Relaxed point defects in Y2CN3Br (Cmmm)

Each is one defect in a periodic cell, named by the atoms that it adds and removes. Nearby atoms may have rearranged, and its site needn't be the most stable one. Unless it was free, the lattice is the bulk crystal's, which may come from another functional.

One interstitial C atom (Br10C11N30Y20, charge +4), relaxed in r2SCAN+rVV10:
71
Lattice="9.1785 0 3.7149 -4.5892 6.5417 7.4299 -4.5892 -6.5417 7.4299" pbc="T T T"
N 3.36 -0.003 1.827
Y -1.997 -0.003 3.719
Y 1.958 -0.003 3.84
Y 7.25 -0.005 3.837
Y 4.626 -1.754 5.533
N -3.176 -0.004 5.535
N 3.204 -0.004 5.516
N 6.035 -0.004 5.527
Y 4.625 1.746 5.533
Br 0.023 -1.665 5.562
Br 0.023 1.657 5.562
C -2.319 -3.281 7.422
C 2.318 -3.28 7.408
N -3.05 -2.307 7.392
N 3.051 -2.306 7.364
N 6.142 -2.296 7.381
Y -2.043 -0.005 7.373
Y 2.05 -0.003 7.396
N -3.05 2.299 7.392
N 3.051 2.3 7.364
N 6.141 2.287 7.382
C -2.319 3.273 7.422
C 2.317 3.273 7.407
N -1.564 -4.266 7.474
N 1.561 -4.262 7.471
N -1.565 4.259 7.474
N 1.561 4.255 7.471
Y 4.599 -1.732 9.243
N 3.164 -0.003 9.25
Y 4.599 1.725 9.242
Br -4.554 -4.899 9.254
Br 4.554 -4.901 9.259
Y 0.003 -4.167 9.258
Y -4.596 -1.734 9.272
Br 0.002 -1.513 9.259
N -3.161 -0.004 9.265
Br 0.001 1.506 9.258
Y -4.596 1.725 9.273
Y -0.001 4.16 9.258
Br -4.552 4.892 9.254
Br 4.554 4.892 9.26
N -1.56 -4.264 11.044
N 1.566 -4.266 11.041
N -1.56 4.255 11.046
N 1.564 4.259 11.042
C -2.315 -3.281 11.108
C 2.321 -3.281 11.093
N -6.14 -2.296 11.134
N 3.052 -2.308 11.122
Y -2.046 -0.005 11.118
Y 2.045 -0.003 11.142
N -6.138 2.287 11.135
N 3.052 2.301 11.124
C -2.315 3.273 11.109
C 2.32 3.274 11.094
N -3.049 -2.308 11.152
N -3.049 2.299 11.151
Y -4.623 -1.754 12.982
Br -0.02 -1.666 12.956
N -6.033 -0.003 12.989
N -3.202 -0.005 12.998
N 3.18 -0.004 12.979
Y -4.624 1.746 12.983
Br -0.02 1.658 12.954
Y -7.25 -0.002 14.678
Y -1.957 -0.006 14.675
C 2.296 -3.275 14.83
Y 2 -0.003 14.795
C 2.296 3.266 14.83
C -4.593 -0.004 16.687
N -3.366 -0.004 16.689

Y in place of one N atom (Br10C10N29Y21, charge +3, atomic moments summing to 0.7 μB), loosely relaxed in r2SCAN+rVV10:
70
Lattice="9.1785 0 3.7149 -4.5892 6.5417 7.4299 -4.5892 -6.5417 7.4299" pbc="T T T"
C -2.299 -3.265 3.735
Y 7.185 0.134 3.743
Y -2.001 0.073 3.752
Y 2.014 0.067 3.901
Y 4.677 -1.664 5.628
Br -0.004 -1.618 5.565
N -3.192 0.012 5.585
N 3.214 0.072 5.615
N 6.049 0.076 5.581
Br 0.052 1.687 5.576
Y 4.63 1.805 5.582
C -2.254 3.296 6.994
N -1.531 4.295 7.247
N -3.021 2.355 7.288
N 1.556 -4.171 7.405
C 2.322 -3.206 7.404
N 3.08 -2.245 7.412
Y -2.039 -0.017 7.418
Y 2.005 0.019 7.444
N 3.033 2.329 7.429
C 2.327 3.326 7.412
N 1.611 4.332 7.398
N -1.558 -4.309 7.529
C -2.281 -3.304 7.492
N -2.995 -2.312 7.454
N 6.173 -2.263 7.455
N 6.124 2.329 7.463
Br -4.532 -4.914 9.293
Br 4.597 -4.832 9.292
Y 0.119 -4.595 9.278
Y -4.593 -1.759 9.284
Y 4.591 -1.721 9.293
Br -0.005 -1.566 9.271
N 3.137 0.007 9.29
N -3.221 0.066 9.294
Y -4.84 1.62 9.292
Y 4.547 1.73 9.272
Br -0.04 1.777 9.283
Y -2.414 3.525 9.291
Y 0.313 4.825 9.276
Br -4.756 4.875 9.286
Br 4.554 4.926 9.312
N -1.536 -4.293 11.041
N 1.55 -4.178 11.145
C -2.261 -3.292 11.074
C 2.329 -3.226 11.147
N -2.978 -2.3 11.11
N 3.098 -2.277 11.138
Y 1.962 -0.057 11.13
N 2.99 2.277 11.136
C 2.305 3.293 11.148
C -6.873 -3.256 11.164
N -6.105 -2.297 11.151
Y -2.022 0.004 11.153
N -6.173 2.274 11.161
N 1.617 4.315 11.154
N -3.007 2.371 11.296
N -1.526 4.317 11.341
C -2.244 3.316 11.588
Y -4.543 -1.696 12.939
Br -0.045 -1.655 12.994
N 3.083 -0.091 12.998
N -6.023 0.022 12.965
N -3.182 0.052 12.988
Br 0.022 1.671 12.998
Y -4.628 1.763 13.022
Y -7.202 0.048 14.69
Y 1.939 -0.049 14.845
Y -1.992 0.106 14.795
N -3.239 0.136 16.703

Y in place of one N atom (Br10C10N29Y21, charge -1, atomic moments summing to 0.7 μB), relaxed in r2SCAN+rVV10:
70
Lattice="9.1785 0 3.7149 -4.5892 6.5417 7.4299 -4.5892 -6.5417 7.4299" pbc="T T T"
N 3.195 -0.039 1.945
Y 2.016 0.043 3.747
Y 7.194 -0.018 3.708
Y -2.034 -0.033 3.758
Br 0.087 -1.594 5.383
Y 4.571 -1.675 5.539
N -3.181 -0.088 5.617
N 6.025 0.033 5.577
N 3.179 0.07 5.592
Y 4.61 1.755 5.581
Br 0 1.696 5.727
C 2.171 -3.186 7.339
N 6.096 -2.275 7.342
N 2.892 -2.191 7.308
N -1.662 -4.481 7.434
N 1.471 -4.191 7.379
Y -3.858 -3.883 7.423
C -1.676 -3.172 7.446
C 6.862 -3.236 7.373
Y -2.049 -0.801 7.43
Y 1.944 0.13 7.398
N -3.134 2.428 7.436
C -2.274 3.286 7.445
C 2.344 3.318 7.438
N 1.594 4.289 7.426
N 3.095 2.348 7.452
N 6.102 2.28 7.503
C 6.807 3.286 7.509
N -1.419 4.181 7.453
Br 4.417 -4.717 8.72
Y 4.43 -1.613 9.118
Y -0.041 -4.823 9.242
N -3.157 -0.063 9.254
N 3.112 0.094 9.271
Y -4.529 1.735 9.263
Br 0.029 1.723 9.32
Y 4.645 1.729 9.338
Y 0.04 4.809 9.312
Br -4.586 4.94 9.257
Br 4.578 4.964 9.284
Y -4.711 -1.61 9.448
Br 0.138 -1.594 9.471
Br -4.71 -4.757 9.84
N 1.573 -4.263 11.137
N -1.519 -4.201 11.142
C 2.367 -3.333 11.146
N 3.186 -2.399 11.15
Y -2.005 0.025 11.113
Y 1.98 0.112 11.131
N -6.147 2.342 11.122
N -3.047 2.303 11.104
C -2.298 3.278 11.135
C -2.275 -3.234 11.173
N -6.247 -2.262 11.219
N -3.034 -2.27 11.203
N 3.059 2.337 11.158
C 2.312 3.308 11.159
N -1.552 4.251 11.17
N 1.563 4.281 11.16
Br -0.031 1.693 12.849
N -6.021 -0.029 12.925
Y -4.573 -1.734 13.01
Br 0.021 -1.646 13.034
N -3.19 0.025 12.968
N 3.118 0.076 13.005
Y -4.656 1.724 13.006
Y -2.05 0.007 14.815
Y -7.064 -0.192 14.877
Y 1.954 0.049 14.866
N -3.149 0.024 16.697
